Relaxed surfaces of Cu3Si (P63/mmc)

Miller indices refer to the conventional cell with roughly a = 5.1 Å, c = 4.1 Å. A slab's termination, or an adsorbate's site, needn't be the most stable one. Unless it was free, the lattice is the bulk crystal's, which may come from another functional.

A (0001) slab with O added as an adsorbate (54 Cu, 1 O and 18 Si atoms), relaxed in r2SCAN with the first 36 atoms held:
73
Lattice="0 8.8672 0 -7.6792 4.4336 0 0 0 24.3986" pbc="T T F"
Si -2.56 1.478 5.769
Cu 0 1.48 5.808
Cu -6.398 3.694 5.808
Cu -3.841 3.694 5.808
Cu -1.278 3.694 5.808
Si -5.119 5.911 5.769
Cu -2.56 5.914 5.808
Si 0 5.911 5.769
Cu -6.401 8.127 5.808
Cu -3.838 8.127 5.808
Cu -1.282 8.127 5.808
Cu -5.119 10.347 5.808
Si -5.119 2.956 7.811
Si 0 2.956 7.811
Si -2.56 7.389 7.811
Cu -1.297 0.749 7.883
Cu -2.56 2.936 7.883
Cu -6.382 5.183 7.883
Cu -3.857 5.183 7.883
Cu -1.263 5.183 7.883
Cu -5.119 7.369 7.883
Cu 0 7.369 7.883
Cu -6.417 9.616 7.883
Cu -3.822 9.616 7.883
Cu 0 1.486 9.912
Cu -6.392 3.69 9.912
Cu -3.847 3.69 9.912
Cu -1.272 3.69 9.912
Cu -2.56 5.92 9.912
Cu -6.407 8.124 9.912
Cu -3.832 8.124 9.912
Cu -1.287 8.124 9.912
Cu -5.119 10.354 9.912
Si -2.56 1.478 9.97
Si -5.119 5.911 9.97
Si 0 5.911 9.97
Si -2.578 7.379 11.948
Cu -1.279 0.763 11.957
Cu -2.572 2.949 12
Si -5.105 2.959 11.95
Cu -6.381 5.183 12.004
Cu -3.843 5.174 11.998
Cu -1.287 5.194 11.996
Si -7.669 7.4 11.95
Cu -5.12 7.385 11.998
Cu -6.411 9.599 12
Cu -3.825 9.589 11.996
Cu -7.658 11.812 11.957
Cu -1.286 8.124 13.934
Cu -0.021 1.491 14.017
Cu -1.242 3.686 13.994
Cu -5.108 10.382 13.994
Cu -6.398 12.537 14.017
Cu -3.843 3.707 14.071
Si -5.101 5.922 14.092
Cu -2.567 5.937 14.098
Si -0.003 5.917 14.07
Cu -6.39 8.119 14.071
Cu -3.821 8.109 14.098
Si -2.556 10.34 14.07
Si -0.011 2.916 16.123
Cu -2.492 2.952 16.097
Cu -6.459 5.138 16.059
Cu -1.188 5.117 16.052
Cu -0.021 7.372 16.105
Cu -1.306 9.596 16.105
Cu -6.368 9.667 16.097
Cu -3.842 9.714 16.052
Si -5.159 11.834 16.123
Cu -3.902 5.026 16.221
Cu -5.277 7.408 16.221
Si -2.394 7.485 16.2
O -3.578 6.802 17.113

A (0001) slab with OH added as an adsorbate (54 Cu, 1 H, 1 O and 18 Si atoms), relaxed in r2SCAN with the first 36 atoms held:
74
Lattice="0 8.8672 0 -7.6792 4.4336 0 0 0 24.3986" pbc="T T F"
Si -2.56 1.478 5.769
Cu 0 1.48 5.808
Cu -6.398 3.694 5.808
Cu -3.841 3.694 5.808
Cu -1.278 3.694 5.808
Si -5.119 5.911 5.769
Cu -2.56 5.914 5.808
Si 0 5.911 5.769
Cu -6.401 8.127 5.808
Cu -3.838 8.127 5.808
Cu -1.282 8.127 5.808
Cu -5.119 10.347 5.808
Si -5.119 2.956 7.811
Si 0 2.956 7.811
Si -2.56 7.389 7.811
Cu -1.297 0.749 7.883
Cu -2.56 2.936 7.883
Cu -6.382 5.183 7.883
Cu -3.857 5.183 7.883
Cu -1.263 5.183 7.883
Cu -5.119 7.369 7.883
Cu 0 7.369 7.883
Cu -6.417 9.616 7.883
Cu -3.822 9.616 7.883
Cu 0 1.486 9.912
Cu -6.392 3.69 9.912
Cu -3.847 3.69 9.912
Cu -1.272 3.69 9.912
Cu -2.56 5.92 9.912
Cu -6.407 8.124 9.912
Cu -3.832 8.124 9.912
Cu -1.287 8.124 9.912
Cu -5.119 10.354 9.912
Si -2.56 1.478 9.97
Si -5.119 5.911 9.97
Si 0 5.911 9.97
Cu -2.576 2.948 11.975
Si -5.12 2.956 11.954
Si 0 2.953 11.956
Cu -6.387 5.166 11.979
Cu -3.854 5.179 12.001
Cu -1.28 5.19 11.975
Cu -5.105 7.381 11.977
Si -2.559 7.39 11.954
Cu -6.4 9.621 11.977
Cu -3.824 9.613 11.999
Cu -1.292 9.599 11.979
Cu -7.678 11.808 11.999
Cu 0 1.474 13.992
Cu -3.856 3.693 14.036
Cu -1.281 3.697 13.977
Cu -2.571 5.93 14.03
Cu -6.4 8.129 13.983
Cu -3.819 8.127 14.031
Cu -1.29 8.106 14.03
Cu -5.106 10.363 14.025
Cu -6.386 12.539 14.029
Si -2.53 1.495 14.117
Si -5.147 5.926 14.111
Si 0 5.875 14.118
Cu -1.265 0.766 16.096
Si -5.111 2.954 16.127
Cu -2.5 2.952 16.101
Cu -1.257 5.137 16.095
Cu -6.414 5.203 16.093
Cu -3.832 5.169 16.105
Cu -5.175 7.386 16.091
Si -2.566 7.386 16.127
Cu -6.416 9.575 16.09
Cu -3.848 9.6 16.103
Cu -7.678 11.829 16.102
Si -0.01 2.959 16.801
O -0.063 2.958 18.461
H -6.911 7.322 18.937

A (0001) slab with OH added as an adsorbate (54 Cu, 1 H, 1 O and 18 Si atoms), relaxed in r2SCAN with the first 36 atoms held:
74
Lattice="0 8.8672 0 -7.6792 4.4336 0 0 0 24.3986" pbc="T T F"
Si -2.56 1.478 5.769
Cu 0 1.48 5.808
Cu -6.398 3.694 5.808
Cu -3.841 3.694 5.808
Cu -1.278 3.694 5.808
Si -5.119 5.911 5.769
Cu -2.56 5.914 5.808
Si 0 5.911 5.769
Cu -6.401 8.127 5.808
Cu -3.838 8.127 5.808
Cu -1.282 8.127 5.808
Cu -5.119 10.347 5.808
Si -5.119 2.956 7.811
Si 0 2.956 7.811
Si -2.56 7.389 7.811
Cu -1.297 0.749 7.883
Cu -2.56 2.936 7.883
Cu -6.382 5.183 7.883
Cu -3.857 5.183 7.883
Cu -1.263 5.183 7.883
Cu -5.119 7.369 7.883
Cu 0 7.369 7.883
Cu -6.417 9.616 7.883
Cu -3.822 9.616 7.883
Cu 0 1.486 9.912
Cu -6.392 3.69 9.912
Cu -3.847 3.69 9.912
Cu -1.272 3.69 9.912
Cu -2.56 5.92 9.912
Cu -6.407 8.124 9.912
Cu -3.832 8.124 9.912
Cu -1.287 8.124 9.912
Cu -5.119 10.354 9.912
Si -2.56 1.478 9.97
Si -5.119 5.911 9.97
Si 0 5.911 9.97
Si -2.564 7.394 11.936
Si -5.117 11.817 11.936
Cu -1.28 0.744 11.978
Cu -2.555 2.953 11.979
Cu -6.392 5.176 11.992
Cu -3.855 5.177 11.981
Cu -1.273 5.177 11.992
Si -7.666 7.397 11.954
Cu -5.135 7.386 12.003
Cu -0.003 7.373 11.981
Cu -6.41 9.594 12.003
Cu -3.818 9.619 11.986
Cu -3.848 3.677 14.013
Cu -1.259 3.703 14.023
Cu -7.662 5.924 14.022
Cu -2.593 5.95 13.986
Cu -3.824 8.139 14.005
Cu -1.299 8.129 14.013
Cu -5.103 10.353 14.005
Cu -6.382 12.515 13.986
Si -2.535 1.492 14.076
Si -5.119 5.92 14.096
Cu -6.415 8.119 14.133
Si -7.671 10.341 14.096
Cu -6.412 5.123 16.021
Cu -1.331 5.188 16.02
Si -5.123 3.007 16.124
Cu -2.628 2.952 16.139
Cu -3.846 5.148 16.1
Cu -4.93 7.37 16.108
Si -2.517 7.361 16.124
Cu -0.024 7.396 16.1
Cu -1.317 9.548 16.14
Cu -3.803 9.627 16.065
Cu -6.32 9.779 16.109
Si -0.289 2.787 16.156
O -6.808 7.898 17.292
H -7.008 7.792 18.232

A (0001) slab (54 Cu and 18 Si atoms), relaxed in r2SCAN with the first 36 atoms held:
72
Lattice="0 8.8672 0 -7.6792 4.4336 0 0 0 24.3986" pbc="T T F"
Si -2.56 1.478 5.769
Cu 0 1.48 5.808
Cu -6.398 3.694 5.808
Cu -3.841 3.694 5.808
Cu -1.278 3.694 5.808
Si -5.119 5.911 5.769
Cu -2.56 5.914 5.808
Si 0 5.911 5.769
Cu -6.401 8.127 5.808
Cu -3.838 8.127 5.808
Cu -1.282 8.127 5.808
Cu -5.119 10.347 5.808
Si -5.119 2.956 7.811
Si 0 2.956 7.811
Si -2.56 7.389 7.811
Cu -1.297 0.749 7.883
Cu -2.56 2.936 7.883
Cu -6.382 5.183 7.883
Cu -3.857 5.183 7.883
Cu -1.263 5.183 7.883
Cu -5.119 7.369 7.883
Cu 0 7.369 7.883
Cu -6.417 9.616 7.883
Cu -3.822 9.616 7.883
Cu 0 1.486 9.912
Cu -6.392 3.69 9.912
Cu -3.847 3.69 9.912
Cu -1.272 3.69 9.912
Cu -2.56 5.92 9.912
Cu -6.407 8.124 9.912
Cu -3.832 8.124 9.912
Cu -1.287 8.124 9.912
Cu -5.119 10.354 9.912
Si -2.56 1.478 9.97
Si -5.119 5.911 9.97
Si 0 5.911 9.97
Si -5.119 2.955 11.94
Si 0.001 2.955 11.94
Si -2.559 7.389 11.94
Cu -1.286 0.743 11.986
Cu -2.559 2.947 11.986
Cu -6.392 5.176 11.986
Cu -3.847 5.177 11.986
Cu -1.272 5.176 11.986
Cu -5.119 7.381 11.986
Cu 0 7.379 11.986
Cu -6.406 9.61 11.986
Cu -3.831 9.611 11.986
Cu -6.383 3.684 14.016
Cu -3.854 3.685 14.016
Cu -1.264 3.685 14.016
Cu -7.678 5.928 14.016
Cu -2.559 5.928 14.016
Cu -6.413 8.118 14.016
Cu -3.823 8.119 14.016
Cu -1.294 8.118 14.016
Cu -5.118 10.362 14.016
Si -5.117 5.91 14.087
Si -7.678 10.345 14.087
Si -2.56 10.343 14.087
Cu -1.282 0.74 16.09
Si -5.118 2.954 16.124
Cu -2.558 2.95 16.089
Cu -6.394 5.173 16.089
Cu -3.841 5.172 16.091
Cu -1.275 5.173 16.089
Si -7.678 7.388 16.12
Cu -5.118 7.384 16.089
Si -2.558 7.388 16.124
Cu -6.401 9.607 16.09
Cu -3.835 9.606 16.091
Cu -7.678 11.819 16.091

A (10-10) slab with H added as an adsorbate (24 Cu, 1 H and 8 Si atoms), relaxed in r2SCAN with the first 16 atoms held:
33
Lattice="4.1034 5.1195 0 -4.1034 5.1195 0 0 0 21.5201" pbc="T T F"
Cu -1.026 1.31 5.996
Cu -1.026 3.809 5.996
Cu -1.026 6.43 5.996
Cu -1.026 8.928 5.996
Si 1.026 2.56 6.356
Si 1.026 7.679 6.356
Cu -3.078 5.119 6.499
Cu 1.026 5.119 6.499
Si -1.026 5.119 8.044
Si 3.078 5.119 8.044
Cu -1.026 2.56 8.164
Cu -1.026 7.679 8.164
Cu -3.078 3.85 8.703
Cu 1.026 3.85 8.703
Cu -3.078 6.389 8.703
Cu 1.026 6.389 8.703
Cu 3.05 3.84 10.3
Cu 3.05 6.399 10.3
Cu -1.003 3.861 10.385
Cu -1.003 6.378 10.385
Cu 1.028 2.515 10.861
Si -3.077 5.119 10.852
Cu 1.028 7.724 10.861
Si 1.057 5.119 10.991
Cu 3.245 5.119 12.478
Si -0.835 2.519 12.62
Si -0.835 7.72 12.62
Cu -0.819 5.119 12.66
Cu -2.886 3.828 13.042
Cu 1.229 3.786 13
Cu -2.886 6.411 13.042
Cu 1.229 6.453 13
H -2.088 5.119 13.826

A (10-10) slab with H added as an adsorbate (24 Cu, 1 H and 8 Si atoms), relaxed in r2SCAN with the first 16 atoms held:
33
Lattice="4.1034 5.1195 0 -4.1034 5.1195 0 0 0 21.5201" pbc="T T F"
Cu -1.026 1.31 5.996
Cu -1.026 3.809 5.996
Cu -1.026 6.43 5.996
Cu -1.026 8.928 5.996
Si 1.026 2.56 6.356
Si 1.026 7.679 6.356
Cu -3.078 5.119 6.499
Cu 1.026 5.119 6.499
Si -1.026 5.119 8.044
Si 3.078 5.119 8.044
Cu -1.026 2.56 8.164
Cu -1.026 7.679 8.164
Cu -3.078 3.85 8.703
Cu 1.026 3.85 8.703
Cu -3.078 6.389 8.703
Cu 1.026 6.389 8.703
Cu 3.078 3.912 10.243
Cu -1.026 6.327 10.243
Cu -1.026 1.286 10.358
Cu -1.026 3.834 10.358
Cu 1.039 2.56 10.846
Cu 1.012 7.679 10.846
Si -3.078 5.119 11.03
Si 1.026 5.119 11.03
Cu 3.078 5.046 12.534
Cu -1.026 5.193 12.534
Si -1.026 2.56 12.659
Cu 1.026 1.33 13.06
Cu 1.026 3.789 13.06
Cu 1.026 6.45 13.06
Cu 1.026 8.909 13.06
Si -1.026 7.679 13.64
H -1.026 7.679 15.148

A (0001) slab with H added as an adsorbate (54 Cu, 1 H and 18 Si atoms), relaxed in r2SCAN with the first 36 atoms held:
73
Lattice="0 8.8672 0 -7.6792 4.4336 0 0 0 24.3986" pbc="T T F"
Si -2.56 1.478 5.769
Cu 0 1.48 5.808
Cu -6.398 3.694 5.808
Cu -3.841 3.694 5.808
Cu -1.278 3.694 5.808
Si -5.119 5.911 5.769
Cu -2.56 5.914 5.808
Si 0 5.911 5.769
Cu -6.401 8.127 5.808
Cu -3.838 8.127 5.808
Cu -1.282 8.127 5.808
Cu -5.119 10.347 5.808
Si -5.119 2.956 7.811
Si 0 2.956 7.811
Si -2.56 7.389 7.811
Cu -1.297 0.749 7.883
Cu -2.56 2.936 7.883
Cu -6.382 5.183 7.883
Cu -3.857 5.183 7.883
Cu -1.263 5.183 7.883
Cu -5.119 7.369 7.883
Cu 0 7.369 7.883
Cu -6.417 9.616 7.883
Cu -3.822 9.616 7.883
Cu 0 1.486 9.912
Cu -6.392 3.69 9.912
Cu -3.847 3.69 9.912
Cu -1.272 3.69 9.912
Cu -2.56 5.92 9.912
Cu -6.407 8.124 9.912
Cu -3.832 8.124 9.912
Cu -1.287 8.124 9.912
Cu -5.119 10.354 9.912
Si -2.56 1.478 9.97
Si -5.119 5.911 9.97
Si 0 5.911 9.97
Si -5.121 2.957 11.948
Si -7.677 7.39 11.948
Si -2.56 7.387 11.948
Cu -1.284 0.741 11.976
Cu -2.56 2.951 11.976
Cu -6.397 5.182 11.992
Cu -3.849 5.17 11.992
Cu -1.27 5.17 11.992
Cu -5.112 7.382 11.992
Cu -0.007 7.382 11.992
Cu -6.402 9.616 11.992
Cu -3.836 9.608 11.976
Si -2.56 1.478 13.989
Cu -0.022 1.493 14.046
Cu -6.384 3.686 14.012
Cu -3.841 3.668 14.046
Cu -1.278 3.668 14.046
Cu -2.56 5.929 14.012
Cu -6.415 8.119 14.012
Cu -3.816 8.14 14.046
Cu -1.304 8.14 14.046
Cu -5.097 10.36 14.046
Si -5.119 5.911 14.083
Si 0 5.911 14.083
Cu -1.289 0.744 16.148
Cu -2.56 2.945 16.148
Si -5.18 2.99 16.12
Cu -3.855 5.149 16.099
Cu -1.265 5.149 16.099
Cu -6.412 5.197 16.099
Si -2.56 7.32 16.12
Si -7.619 7.424 16.12
Cu -5.092 7.388 16.099
Cu -0.028 7.388 16.099
Cu -6.387 9.631 16.099
Cu -3.83 9.612 16.148
H -2.56 1.478 17.031

A (0001) slab with H added as an adsorbate (54 Cu, 1 H and 18 Si atoms), relaxed in r2SCAN with the first 36 atoms held:
73
Lattice="0 8.8672 0 -7.6792 4.4336 0 0 0 24.3986" pbc="T T F"
Si -2.56 1.478 5.769
Cu 0 1.48 5.808
Cu -6.398 3.694 5.808
Cu -3.841 3.694 5.808
Cu -1.278 3.694 5.808
Si -5.119 5.911 5.769
Cu -2.56 5.914 5.808
Si 0 5.911 5.769
Cu -6.401 8.127 5.808
Cu -3.838 8.127 5.808
Cu -1.282 8.127 5.808
Cu -5.119 10.347 5.808
Si -5.119 2.956 7.811
Si 0 2.956 7.811
Si -2.56 7.389 7.811
Cu -1.297 0.749 7.883
Cu -2.56 2.936 7.883
Cu -6.382 5.183 7.883
Cu -3.857 5.183 7.883
Cu -1.263 5.183 7.883
Cu -5.119 7.369 7.883
Cu 0 7.369 7.883
Cu -6.417 9.616 7.883
Cu -3.822 9.616 7.883
Cu 0 1.486 9.912
Cu -6.392 3.69 9.912
Cu -3.847 3.69 9.912
Cu -1.272 3.69 9.912
Cu -2.56 5.92 9.912
Cu -6.407 8.124 9.912
Cu -3.832 8.124 9.912
Cu -1.287 8.124 9.912
Cu -5.119 10.354 9.912
Si -2.56 1.478 9.97
Si -5.119 5.911 9.97
Si 0 5.911 9.97
Si -5.112 2.951 11.943
Si 0 2.964 11.943
Si -2.567 7.385 11.943
Cu -1.282 0.74 11.987
Cu -2.549 2.944 11.984
Cu -6.397 5.174 11.987
Cu -3.855 5.169 11.984
Cu -1.275 5.188 11.984
Cu -5.13 7.377 11.984
Cu 0 7.387 11.987
Cu -6.405 9.621 11.984
Cu -3.824 9.603 11.984
Cu 0 1.511 14.025
Cu -6.37 3.678 14.025
Cu -3.832 3.664 14.009
Cu -1.257 3.717 14.009
Cu -2.591 5.92 14.009
Cu -3.847 8.097 14.009
Cu -1.309 8.112 14.025
Cu -6.422 8.151 14.009
Cu -5.089 10.354 14.009
Si -2.532 1.462 14.109
Si -5.147 5.896 14.109
Si 0 5.943 14.109
Si -5.039 2.909 16.113
Cu -2.517 2.948 16.095
Si 0 3.049 16.113
Cu -3.867 5.14 16.095
Cu -1.294 5.213 16.095
Si -2.64 7.343 16.113
Cu -5.162 7.382 16.095
Cu -6.385 9.647 16.095
Cu -3.812 9.573 16.095
Cu -1.272 0.734 16.15
Cu -6.408 5.168 16.15
Cu 0 7.399 16.15
H 0 0 17.031

A (10-10) slab (18 Cu and 6 Si atoms), relaxed in r2SCAN:
24
Lattice="4.1034 0 0 0 5.1195 0 0 0 25.9537" pbc="T T F"
Cu 3.078 1.308 7.249
Cu 3.078 3.811 7.249
Si 1.026 2.56 7.639
Cu 1.026 0 7.774
Si 3.078 0 9.29
Cu 3.078 2.56 9.404
Cu 1.026 1.274 9.991
Cu 1.026 3.846 9.991
Cu 3.078 1.262 11.544
Cu 3.078 3.858 11.544
Si 1.026 0 12.211
Cu 1.026 2.56 12.224
Cu 3.078 0 13.729
Si 3.078 2.56 13.743
Cu 1.026 1.298 14.41
Cu 1.026 3.821 14.41
Cu 3.078 1.286 15.963
Cu 3.078 3.833 15.963
Cu 1.026 0 16.55
Si 1.026 2.56 16.663
Cu 3.078 2.56 18.179
Si 3.078 0 18.314
Cu 1.026 1.252 18.704
Cu 1.026 3.868 18.704
